Relaxed surfaces of MoWTe2S2 (Pmn21)

Miller indices refer to the conventional cell with roughly a = 3.3 Å, b = 5.9 Å, c = 13.4 Å. A slab's termination, or an adsorbate's site, needn't be the most stable one. Unless it was free, the lattice is the bulk crystal's, which may come from another functional.

A (001) slab (2 Mo, 4 S, 4 Te and 2 W atoms), relaxed in r2SCAN+rVV10 with the first 4 atoms held:
12
Lattice="3.3123 0 0 0 5.8311 0 0 0 25.7029" pbc="T T F"
S 0 3.897 10.706
Te 1.656 1.001 11.573
Te 1.656 3.932 14.13
S 0 0.979 14.991
Te 0 1.919 7.382
S 1.656 4.86 8.224
Mo 1.656 2.627 9.405
W 0 0.26 9.535
Mo 0 3.209 16.163
W 1.656 5.573 16.294
S 1.656 1.942 17.472
Te 0 4.851 18.323

A (110) slab (8 Mo, 16 S, 16 Te and 8 W atoms), relaxed in r2SCAN+rVV10:
48
Lattice="6.7062 0 0 0 13.5208 0 0 0 26.7331" pbc="T T F"
Te 2.735 2.396 6.67
S 6.052 2.008 7.024
Te 5.256 11.73 8.349
Mo 0.827 3.115 8.47
W 4.678 3.109 8.467
S 1.867 11.04 8.638
Te 2.761 5.054 8.852
S 6.092 4.775 9.28
W 3.688 10.458 10.049
Mo 0.035 10.372 10.095
Te 0.986 1.174 10.171
S 4.289 1.872 10.283
Te 5.197 8.292 10.634
S 1.859 8.904 10.706
W 2.338 3.38 11.053
Mo 6.237 3.26 11.274
Te 3.446 12.332 11.808
S 0.017 11.601 11.938
S 4.327 4.643 12.017
Te 0.981 5.442 12.009
Mo 4.797 10.121 12.697
W 1.973 10.232 12.831
Te 6.106 1.294 13.148
S 2.694 2.103 13.071
Te 3.379 8.055 13.585
S 0.084 8.863 13.662
W 0.805 3.471 13.902
Mo 4.687 3.361 14.036
S 5.158 11.404 14.716
Te 1.797 12.202 14.724
S 2.761 4.841 14.795
Te 6.038 5.572 14.925
Mo 3.248 10.02 15.46
W 0.44 10.14 15.68
S 0.919 2.143 16.027
Te 4.288 1.531 16.099
S 5.196 8.632 16.45
Mo 2.743 3.612 16.638
Te 1.792 7.934 16.562
W 5.796 3.697 16.684
S 3.392 11.535 17.453
Te 0.017 11.815 17.881
S 0.912 4.28 18.095
Mo 1.952 9.876 18.263
W 4.806 9.869 18.266
Te 4.228 4.97 18.384
S 3.433 8.768 19.709
Te 0.043 9.156 20.063

A (013) slab (6 Mo, 12 S, 12 Te and 6 W atoms), relaxed in r2SCAN+rVV10 with the first 13 atoms held:
36
Lattice="3.3123 0 0 0 22.1094 0 0 0 28.2136" pbc="T T F"
S 1.656 7.934 11.814
S 0 13.306 12.838
Mo 1.656 0.53 12.989
W 1.656 11.528 13.113
S 1.656 3.009 13.423
Te 1.656 20.028 13.712
Te 1.656 16.169 13.962
Te 0 9.696 14.271
Te 0 5.812 14.502
S 0 0.739 14.797
Mo 0 14.351 15.127
W 0 3.19 15.213
S 1.656 12.548 15.38
Te 0 17.351 8.113
Te 0 5.73 8.884
S 0 9.23 8.889
W 1.656 7.679 9.596
Mo 1.656 18.543 9.813
S 1.656 20.808 9.755
Te 1.656 11.668 10.46
Te 0 1.258 10.988
S 0 18.144 11.45
Mo 0 9.777 11.478
W 0 20.715 11.636
S 0 17.978 16.104
Mo 1.656 5.156 16.595
W 1.656 16.238 16.686
S 1.656 7.726 16.775
Te 1.656 2.494 17.235
Te 0 14.337 17.777
Mo 0 18.486 18.296
W 0 7.268 18.412
S 0 5.03 18.503
Te 1.656 20.515 18.856
S 1.656 17.018 19.143
Te 1.656 8.339 20.189

A (013) slab (6 Mo, 12 S, 12 Te and 6 W atoms), relaxed in r2SCAN+rVV10 with the first 13 atoms held:
36
Lattice="3.3123 0 0 0 22.1094 0 0 0 28.2136" pbc="T T F"
S 1.656 7.934 11.814
S 0 13.306 12.838
Mo 1.656 0.53 12.989
W 1.656 11.528 13.113
S 1.656 3.009 13.423
Te 1.656 20.028 13.712
Te 1.656 16.169 13.962
Te 0 9.696 14.271
Te 0 5.812 14.502
S 0 0.739 14.797
Mo 0 14.351 15.127
W 0 3.19 15.213
S 1.656 12.548 15.38
Te 0 17.381 8.084
Te 0 5.724 8.913
S 0 9.242 8.891
W 1.656 7.687 9.598
S 1.656 20.794 9.737
Mo 1.656 18.537 9.815
Te 1.656 11.666 10.466
Te 0 1.232 10.978
Mo 0 9.75 11.462
S 0 18.127 11.458
W 0 20.675 11.599
S 0 17.992 16.084
Mo 1.656 5.179 16.626
W 1.656 16.271 16.7
S 1.656 7.726 16.775
Te 1.656 2.506 17.238
Te 0 14.367 17.775
Mo 0 18.465 18.274
W 0 7.256 18.409
S 0 5.023 18.519
Te 1.656 20.506 18.738
S 1.656 16.99 19.14
Te 1.656 8.31 20.207

A (014) slab (8 Mo, 16 S, 16 Te and 8 W atoms), relaxed in r2SCAN+rVV10 with the first 24 atoms held:
48
Lattice="3.3123 0 0 0 26.9599 0 0 0 29.3062" pbc="T T F"
S 1.656 4.403 12.179
Te 0 24.57 12.199
S 0 9.863 12.483
Te 1.656 16.641 12.46
W 1.656 8.137 12.991
Te 1.656 12.849 13.219
S 0 19.581 13.163
W 0 22.065 13.251
Mo 1.656 24.179 14.322
Te 0 6.474 14.381
S 1.656 26.693 14.425
Mo 0 11.201 14.613
Te 0 2.655 15.123
S 1.656 9.448 15.103
S 0 14.908 15.407
Te 1.656 21.685 15.384
W 1.656 13.182 15.915
Te 1.656 17.894 16.143
S 0 24.626 16.087
W 0 0.15 16.175
Mo 1.656 2.264 17.247
S 1.656 4.778 17.349
Te 0 11.519 17.305
Mo 0 16.246 17.538
Te 1.656 2.553 7.352
Mo 0 1.04 8.896
S 1.656 16.244 8.877
S 1.656 26.306 9.119
Te 0 19.503 9.266
S 0 4.798 9.532
W 1.656 3.11 10.077
Te 1.656 7.795 10.297
W 0 17.087 10.346
Mo 1.656 19.179 11.431
Te 0 1.446 11.514
S 1.656 21.682 11.487
Mo 0 6.149 11.689
S 1.656 14.512 18.037
Te 0 7.782 18.126
Te 1.656 26.728 18.301
S 0 19.964 18.63
W 1.656 18.263 18.754
S 0 2.691 19.021
W 0 5.169 19.07
Mo 1.656 7.245 20.228
Te 0 16.744 20.274
Te 1.656 4.787 21.227
S 0 7.947 21.772
